Relaxed structures: Fm-3m Al(111) on Pnma Pt3Ge2(001)

14 cells of Al(111) on 1 of Pt3Ge2(001), with [2-31] along [010]; the film is strained by +1.7% and −4.7% in the plane and +1.5% along its normal. The learned potential PET-MAD placed the film on the substrate, for up to three pairs of terminations. DFT then relaxed up to 6 Å on each side of the interface, with the rest of the substrate held and the rest of the film rigid, and the same atoms of each slab alone.

The interface (Al84Ge32Pt48), relaxed in r2SCAN+rVV10:
164
Lattice="7.5684 0 0 0 12.2836 0 0 0 40.96" pbc="T T F"
Ge 0.092 9.242 6.698
Ge 3.7 9.252 6.696
Pt 5.679 9.644 8.126
Ge 1.889 6.27 8.226
Pt 1.897 8.779 8.325
Ge 5.675 12.196 8.279
Pt 4.211 7.31 8.371
Pt 7.149 7.307 8.369
Pt 0.41 11.128 8.446
Pt 3.376 11.127 8.446
Ge 1.893 0.221 9.903
Pt 0.486 5.011 9.876
Pt 3.3 5.011 9.872
Ge 5.676 5.959 9.853
Pt 4.261 1.144 9.96
Pt 7.094 1.151 9.958
Pt 5.675 3.49 9.954
Ge 3.914 9.215 10.025
Ge 7.442 9.217 10.023
Pt 1.896 2.686 10.156
Pt 1.892 8.727 11.502
Ge 3.904 3.128 11.606
Ge 7.454 3.13 11.603
Ge 1.893 6.174 11.649
Pt 4.25 7.232 11.676
Pt 7.102 7.234 11.673
Pt 0.468 11.175 11.681
Pt 3.319 11.167 11.687
Ge 5.677 12.201 11.676
Pt 5.676 9.665 11.829
Pt 1.892 2.667 13.156
Ge 1.892 0.116 13.357
Pt 4.225 1.121 13.372
Pt 7.128 1.121 13.372
Pt 0.449 5.053 13.401
Pt 3.336 5.053 13.401
Ge 5.676 6.065 13.399
Ge 0.196 9.159 13.385
Ge 3.589 9.159 13.385
Pt 5.676 3.502 13.578
Pt 5.676 9.644 14.906
Ge 0.196 3.018 15.099
Ge 3.589 3.018 15.099
Ge 1.892 6.258 15.127
Pt 4.225 7.263 15.112
Pt 7.128 7.263 15.112
Pt 0.449 11.195 15.083
Pt 3.336 11.195 15.083
Ge 5.676 12.206 15.085
Pt 1.892 8.809 15.328
Pt 5.658 3.485 16.52
Ge 1.902 0.121 16.847
Pt 4.228 1.104 16.808
Pt 7.156 1.091 16.833
Pt 0.36 5.034 16.804
Pt 3.387 5.08 16.833
Pt 1.888 2.696 16.948
Ge 5.665 6.087 16.851
Ge 3.86 9.157 16.902
Ge 7.482 9.206 16.868
Ge 4.026 3.18 18.444
Ge 1.832 6.174 18.432
Pt 1.89 8.691 18.422
Pt 3.359 11.18 18.437
Ge 5.763 12.073 18.421
Ge 7.251 3.058 18.471
Pt 5.676 9.599 18.497
Pt 0.518 11.146 18.522
Pt 7.059 7.199 18.68
Pt 4.187 7.11 18.864
Ge 1.862 2.952 19.798
Ge 4.584 1.013 20.246
Ge 5.849 5.7 20.217
Ge 1.905 10.304 20.425
Pt 5.717 3.222 20.552
Pt 0.781 5.468 20.668
Al 5.5 8.434 20.657
Pt 2.148 0.659 20.807
Pt 3.499 4.99 20.834
Al 2.406 7.483 20.751
Pt 6.91 12.165 20.868
Pt 4.414 10.675 21.061
Al 7.213 6.89 22.391
Al 7.053 4.101 22.549
Al 6.366 1.519 22.562
Al 4.199 3.276 22.62
Al 4.56 6.428 22.584
Al 0.865 9.146 22.578
Al 3.735 0.275 22.744
Al 1.581 2.269 22.681
Al 3.621 9.011 22.715
Al 0.998 11.851 22.738
Al 2.018 5.029 22.797
Al 6.085 10.792 22.779
Al 6.364 5.659 24.775
Al 5.353 0.348 24.926
Al 0.442 1.228 24.94
Al 3.153 2.114 24.941
Al 5.845 3.019 24.916
Al 6.947 8.256 24.877
Al 0.968 3.871 24.992
Al 3.73 4.78 24.975
Al 1.522 6.518 24.959
Al 4.224 7.417 25.005
Al 2.096 9.129 24.978
Al 4.789 10.004 25.036
Al 7.518 10.846 25.025
Al 2.605 11.745 25.015
Al 6.941 0.069 27.29
Al 2.075 0.947 27.29
Al 4.778 1.824 27.29
Al 7.481 2.701 27.29
Al 2.616 3.579 27.29
Al 5.319 4.456 27.29
Al 0.453 5.334 27.29
Al 3.156 6.211 27.29
Al 5.859 7.089 27.29
Al 0.994 7.966 27.29
Al 3.697 8.843 27.29
Al 6.4 9.721 27.29
Al 1.535 10.598 27.29
Al 4.238 11.476 27.29
Al 3.697 0.654 29.621
Al 6.4 1.532 29.621
Al 1.535 2.409 29.621
Al 4.238 3.286 29.621
Al 6.941 4.164 29.621
Al 2.075 5.041 29.621
Al 4.778 5.919 29.621
Al 7.481 6.796 29.621
Al 2.616 7.673 29.621
Al 5.319 8.551 29.621
Al 0.453 9.428 29.621
Al 3.156 10.306 29.621
Al 5.859 11.183 29.621
Al 0.994 12.06 29.621
Al 5.286 0.389 31.945
Al 0.421 1.266 31.945
Al 3.124 2.143 31.945
Al 5.827 3.021 31.945
Al 0.962 3.898 31.945
Al 3.665 4.776 31.945
Al 6.368 5.653 31.945
Al 1.502 6.53 31.945
Al 4.205 7.408 31.945
Al 6.908 8.285 31.945
Al 2.043 9.163 31.945
Al 4.746 10.04 31.945
Al 7.449 10.917 31.945
Al 2.583 11.795 31.945
Al 6.886 0.111 34.29
Al 2.02 0.988 34.29
Al 4.723 1.866 34.29
Al 7.426 2.743 34.29
Al 2.561 3.62 34.29
Al 5.264 4.498 34.29
Al 0.398 5.375 34.29
Al 3.101 6.253 34.29
Al 5.804 7.13 34.29
Al 0.939 8.008 34.29
Al 3.642 8.885 34.29
Al 6.345 9.762 34.29
Al 1.479 10.64 34.29
Al 4.183 11.517 34.29

The strained slab of Fm-3m Al(111) alone (Al84), relaxed in r2SCAN+rVV10:
84
Lattice="7.5684 0 0 0 12.2836 0 0 0 25.6" pbc="T T F"
Al 3.748 0.625 6.968
Al 6.452 1.501 6.967
Al 1.586 2.379 6.967
Al 4.289 3.257 6.967
Al 6.992 4.134 6.967
Al 2.126 5.011 6.967
Al 4.83 5.889 6.967
Al 7.533 6.766 6.967
Al 2.667 7.643 6.966
Al 5.372 8.521 6.969
Al 0.505 9.399 6.968
Al 3.209 10.275 6.967
Al 5.91 11.153 6.965
Al 1.045 12.031 6.968
Al 5.336 0.337 9.312
Al 0.47 1.215 9.312
Al 3.173 2.092 9.312
Al 5.876 2.97 9.312
Al 1.011 3.847 9.312
Al 3.714 4.724 9.312
Al 6.417 5.602 9.311
Al 1.551 6.479 9.312
Al 4.255 7.357 9.312
Al 6.957 8.234 9.312
Al 2.092 9.111 9.312
Al 4.795 9.989 9.312
Al 7.498 10.866 9.312
Al 2.633 11.744 9.312
Al 6.92 0.071 11.636
Al 2.055 0.949 11.636
Al 4.758 1.826 11.636
Al 7.461 2.704 11.636
Al 2.595 3.581 11.636
Al 5.298 4.458 11.636
Al 0.433 5.336 11.636
Al 3.136 6.213 11.636
Al 5.839 7.091 11.636
Al 0.973 7.968 11.636
Al 3.676 8.845 11.636
Al 6.38 9.723 11.636
Al 1.514 10.6 11.636
Al 4.217 11.478 11.636
Al 3.676 0.656 13.966
Al 6.38 1.534 13.966
Al 1.514 2.411 13.966
Al 4.217 3.289 13.966
Al 6.92 4.166 13.966
Al 2.055 5.043 13.966
Al 4.758 5.921 13.966
Al 7.461 6.798 13.966
Al 2.595 7.676 13.966
Al 5.298 8.553 13.966
Al 0.433 9.43 13.966
Al 3.136 10.308 13.966
Al 5.839 11.185 13.966
Al 0.973 12.063 13.966
Al 5.266 0.391 16.291
Al 0.4 1.268 16.291
Al 3.103 2.146 16.291
Al 5.806 3.023 16.291
Al 0.941 3.9 16.291
Al 3.644 4.778 16.291
Al 6.347 5.655 16.291
Al 1.482 6.533 16.291
Al 4.185 7.41 16.291
Al 6.888 8.287 16.291
Al 2.022 9.165 16.291
Al 4.725 10.042 16.291
Al 7.428 10.92 16.291
Al 2.563 11.797 16.291
Al 6.865 0.113 18.635
Al 1.999 0.991 18.635
Al 4.702 1.868 18.635
Al 7.406 2.745 18.635
Al 2.54 3.623 18.635
Al 5.243 4.5 18.635
Al 0.378 5.378 18.635
Al 3.081 6.255 18.635
Al 5.784 7.132 18.635
Al 0.918 8.01 18.635
Al 3.621 8.887 18.635
Al 6.324 9.764 18.635
Al 1.459 10.642 18.635
Al 4.162 11.519 18.635

The interface (Al84Ge32Pt48), relaxed in r2SCAN+rVV10:
164
Lattice="7.5684 0 0 0 12.2836 0 0 0 40.96" pbc="T T F"
Ge 3.711 9.257 6.638
Pt 5.719 9.594 8.06
Pt 1.859 8.842 8.21
Ge 3.654 3.029 8.268
Ge 1.828 6.392 8.324
Pt 4.182 7.293 8.256
Pt 7.119 7.311 8.35
Pt 3.398 11.146 8.329
Pt 0.437 11.117 8.429
Ge 5.746 12.048 8.357
Pt 4.246 1.113 9.82
Pt 5.679 3.5 9.818
Pt 3.335 5.029 9.752
Ge 5.692 6 9.827
Ge 1.881 0.149 9.896
Pt 7.089 1.144 9.917
Pt 0.48 4.994 9.855
Ge 3.894 9.206 9.894
Ge 7.457 9.206 9.924
Pt 1.892 2.641 10.043
Pt 1.894 8.754 11.457
Ge 3.929 3.109 11.592
Ge 7.438 3.118 11.581
Ge 1.886 6.193 11.603
Pt 4.23 7.226 11.584
Pt 7.111 7.239 11.64
Pt 3.347 11.169 11.609
Ge 5.688 12.175 11.648
Pt 5.673 9.631 11.73
Pt 0.458 11.163 11.659
Pt 1.892 2.667 13.101
Ge 1.892 0.116 13.302
Pt 4.225 1.121 13.317
Pt 7.128 1.121 13.317
Pt 0.449 5.053 13.346
Pt 3.336 5.053 13.346
Ge 5.676 6.065 13.344
Ge 0.196 9.159 13.33
Ge 3.589 9.159 13.33
Pt 5.676 3.502 13.523
Pt 5.676 9.644 14.851
Ge 0.196 3.018 15.044
Ge 3.589 3.018 15.044
Pt 0.449 11.195 15.028
Pt 3.336 11.195 15.028
Ge 5.676 12.206 15.03
Ge 1.892 6.258 15.072
Pt 4.225 7.263 15.057
Pt 7.128 7.263 15.057
Pt 1.892 8.809 15.273
Pt 5.62 3.502 16.501
Pt 7.161 1.033 16.733
Pt 0.389 5.058 16.724
Ge 1.958 0.037 16.813
Pt 3.301 5.023 16.808
Ge 5.63 6.03 16.756
Ge 7.389 9.246 16.757
Ge 3.895 9.313 16.813
Pt 4.302 1.071 16.907
Pt 1.961 2.564 16.912
Ge 7.438 3.062 18.098
Pt 1.866 8.783 18.312
Ge 3.92 3.143 18.492
Ge 1.759 6.165 18.52
Pt 4.147 7.233 18.453
Pt 7.067 7.18 18.525
Pt 0.434 11.185 18.485
Pt 5.646 9.585 18.628
Ge 5.742 12.212 18.635
Pt 3.387 11.162 18.669
Ge 2.028 0.363 20.057
Ge 0.09 9.213 20.085
Ge 7.307 2.705 20.427
Ge 5.483 6.432 20.394
Al 2.8 8.08 20.518
Pt 2.336 2.795 20.564
Pt 0.163 5.238 20.657
Pt 2.914 5.626 20.651
Pt 5.061 3.792 20.753
Pt 7.279 0.219 20.882
Pt 4.466 0.509 20.87
Al 4.69 10.313 20.851
Al 1.705 4.503 22.54
Al 5.09 8.061 22.55
Al 1.103 1.739 22.634
Al 3.836 2.504 22.584
Al 0.153 8.797 22.624
Al 4.342 5.359 22.725
Al 6.51 3.578 22.789
Al 7.117 6.244 22.794
Al 2.776 9.425 22.767
Al 0.711 11.322 22.78
Al 5.953 0.723 22.878
Al 3.324 12.014 22.875
Al 3.273 4.088 24.921
Al 7.028 10.225 24.947
Al 2.739 1.438 24.969
Al 5.421 2.329 25.012
Al 0.59 3.209 24.962
Al 5.975 4.99 25.018
Al 1.143 5.848 25
Al 3.8 6.754 24.969
Al 6.525 7.623 25.034
Al 1.633 8.445 25.02
Al 4.379 9.348 24.96
Al 0.07 0.562 25.063
Al 2.187 11.069 25.116
Al 4.898 11.939 25.098
Al 1.65 0.296 27.34
Al 4.353 1.174 27.34
Al 7.056 2.051 27.34
Al 2.191 2.928 27.34
Al 4.894 3.806 27.34
Al 0.029 4.683 27.34
Al 2.732 5.561 27.34
Al 5.435 6.438 27.34
Al 0.569 7.315 27.34
Al 3.272 8.193 27.34
Al 5.975 9.07 27.34
Al 1.11 9.948 27.34
Al 3.813 10.825 27.34
Al 6.516 11.702 27.34
Al 3.272 0.004 29.671
Al 5.975 0.881 29.671
Al 1.11 1.758 29.671
Al 3.813 2.636 29.671
Al 6.516 3.513 29.671
Al 1.65 4.391 29.671
Al 4.353 5.268 29.671
Al 7.056 6.146 29.671
Al 2.191 7.023 29.671
Al 4.894 7.9 29.671
Al 0.029 8.778 29.671
Al 2.732 9.655 29.671
Al 5.435 10.533 29.671
Al 0.569 11.41 29.671
Al 7.564 0.615 31.995
Al 2.699 1.493 31.995
Al 5.402 2.37 31.995
Al 0.537 3.248 31.995
Al 3.24 4.125 31.995
Al 5.943 5.003 31.995
Al 1.077 5.88 31.995
Al 3.78 6.757 31.995
Al 6.483 7.635 31.995
Al 1.618 8.512 31.995
Al 4.321 9.389 31.995
Al 7.024 10.267 31.995
Al 2.158 11.144 31.995
Al 4.861 12.022 31.995
Al 1.595 0.338 34.34
Al 4.298 1.215 34.34
Al 7.001 2.093 34.34
Al 2.136 2.97 34.34
Al 4.839 3.847 34.34
Al 7.542 4.725 34.34
Al 2.676 5.602 34.34
Al 5.379 6.48 34.34
Al 0.514 7.357 34.34
Al 3.217 8.234 34.34
Al 5.92 9.112 34.34
Al 1.055 9.989 34.34
Al 3.758 10.867 34.34
Al 6.461 11.744 34.34

The interface (Al84Ge32Pt48), relaxed in r2SCAN+rVV10:
164
Lattice="7.5684 0 0 0 12.2836 0 0 0 40.96" pbc="T T F"
Ge 0.106 3.059 6.65
Ge 3.685 3.066 6.648
Pt 5.678 3.48 8.047
Ge 5.675 6.035 8.204
Pt 1.897 2.645 8.345
Ge 1.895 0.149 8.421
Pt 4.197 1.144 8.362
Pt 7.163 1.141 8.361
Pt 0.403 4.982 8.376
Pt 3.383 4.98 8.376
Ge 5.677 12.05 9.836
Ge 1.893 6.31 9.862
Pt 4.266 7.272 9.899
Pt 7.09 7.278 9.896
Pt 1.896 8.787 9.924
Pt 0.46 11.13 9.932
Pt 3.326 11.13 9.933
Ge 3.924 3.106 9.988
Ge 7.431 3.107 9.985
Pt 5.677 9.585 10.15
Pt 1.892 2.617 11.469
Ge 1.891 0.09 11.636
Pt 4.249 1.107 11.624
Pt 7.103 1.108 11.623
Ge 5.678 6.083 11.644
Ge 0.134 9.171 11.598
Ge 3.655 9.171 11.6
Pt 0.471 5.049 11.671
Pt 3.317 5.042 11.676
Pt 5.677 3.537 11.785
Pt 5.676 9.644 13.161
Pt 0.449 11.195 13.338
Pt 3.336 11.195 13.338
Ge 5.676 12.206 13.34
Ge 0.196 3.018 13.354
Ge 3.589 3.018 13.354
Ge 1.892 6.258 13.382
Pt 4.225 7.263 13.367
Pt 7.128 7.263 13.367
Pt 1.892 8.809 13.583
Pt 5.676 3.475 14.85
Ge 1.892 0.077 15.093
Pt 4.233 1.089 15.095
Pt 7.12 1.089 15.095
Pt 0.441 5.021 15.067
Pt 3.344 5.021 15.067
Ge 5.676 6.026 15.052
Ge 3.98 9.266 15.08
Ge 7.373 9.266 15.08
Pt 1.892 2.64 15.272
Pt 0.455 11.082 16.729
Pt 3.332 11.144 16.731
Ge 5.68 12.086 16.738
Ge 7.484 3.026 16.814
Ge 1.915 6.206 16.843
Pt 4.286 7.15 16.849
Pt 7.157 7.179 16.82
Ge 3.717 3.25 16.866
Pt 1.986 8.753 16.939
Pt 5.722 9.529 16.922
Pt 4.22 1.205 18.226
Pt 5.666 3.723 18.263
Ge 1.849 0.118 18.389
Pt 1.8 2.616 18.4
Pt 7.038 0.875 18.496
Ge 0.083 9.046 18.545
Pt 0.456 5.064 18.598
Pt 3.273 5.064 18.718
Ge 5.677 6.144 18.778
Ge 3.805 8.766 18.79
Pt 4.976 10.903 19.13
Ge 5.405 2.283 20.168
Ge 1.806 6.323 20.345
Ge 2.927 11.371 20.331
Ge 6.9 11.474 20.504
Al 1.635 3.735 20.609
Pt 7.108 7.269 20.625
Pt 4.176 7.047 20.759
Pt 1.136 9.696 20.762
Pt 3.069 1.651 20.938
Pt 0.139 1.706 21.011
Al 3.334 9.217 22.117
Al 5.052 5.05 22.527
Al 0.28 5.687 22.524
Al 5.614 7.667 22.677
Al 5.906 10.279 22.721
Al 3.809 12.027 22.706
Al 6.481 0.567 22.841
Al 4.344 2.517 22.802
Al 7.054 3.257 22.757
Al 2.829 6.534 22.844
Al 0.639 8.371 22.759
Al 1.12 11.078 22.828
Al 1.661 1.478 22.936
Al 3.779 3.853 25.024
Al 6.526 4.691 25.028
Al 1.638 5.535 25.033
Al 4.436 6.419 25.016
Al 7.104 7.282 25.032
Al 2.277 8.184 24.972
Al 4.913 9.044 25.023
Al 0.057 9.911 25.05
Al 2.766 10.796 25.011
Al 0.553 0.273 25.116
Al 3.307 1.176 25.098
Al 5.959 2.067 25.055
Al 1.109 2.94 25.073
Al 5.43 11.672 25.091
Al 2.2 0.014 27.37
Al 4.903 0.892 27.37
Al 0.038 1.769 27.37
Al 2.741 2.646 27.37
Al 5.444 3.524 27.37
Al 0.578 4.401 27.37
Al 3.281 5.279 27.37
Al 5.984 6.156 27.37
Al 1.119 7.033 27.37
Al 3.822 7.911 27.37
Al 6.525 8.788 27.37
Al 1.659 9.665 27.37
Al 4.362 10.543 27.37
Al 7.065 11.42 27.37
Al 6.525 0.599 29.701
Al 1.659 1.476 29.701
Al 4.362 2.354 29.701
Al 7.065 3.231 29.701
Al 2.2 4.109 29.701
Al 4.903 4.986 29.701
Al 0.038 5.864 29.701
Al 2.741 6.741 29.701
Al 5.444 7.618 29.701
Al 0.578 8.496 29.701
Al 3.281 9.373 29.701
Al 5.984 10.251 29.701
Al 1.119 11.128 29.701
Al 3.822 12.005 29.701
Al 0.546 0.333 32.025
Al 3.249 1.211 32.025
Al 5.952 2.088 32.025
Al 1.086 2.966 32.025
Al 3.789 3.843 32.025
Al 6.492 4.72 32.025
Al 1.627 5.598 32.025
Al 4.33 6.475 32.025
Al 7.033 7.353 32.025
Al 2.167 8.23 32.025
Al 4.871 9.107 32.025
Al 0.005 9.985 32.025
Al 2.708 10.862 32.025
Al 5.411 11.74 32.025
Al 2.145 0.056 34.369
Al 4.848 0.933 34.369
Al 7.551 1.811 34.369
Al 2.686 2.688 34.369
Al 5.388 3.565 34.369
Al 0.523 4.443 34.369
Al 3.226 5.32 34.369
Al 5.929 6.198 34.369
Al 1.064 7.075 34.369
Al 3.767 7.952 34.369
Al 6.47 8.83 34.369
Al 1.604 9.707 34.369
Al 4.307 10.585 34.369
Al 7.01 11.462 34.369
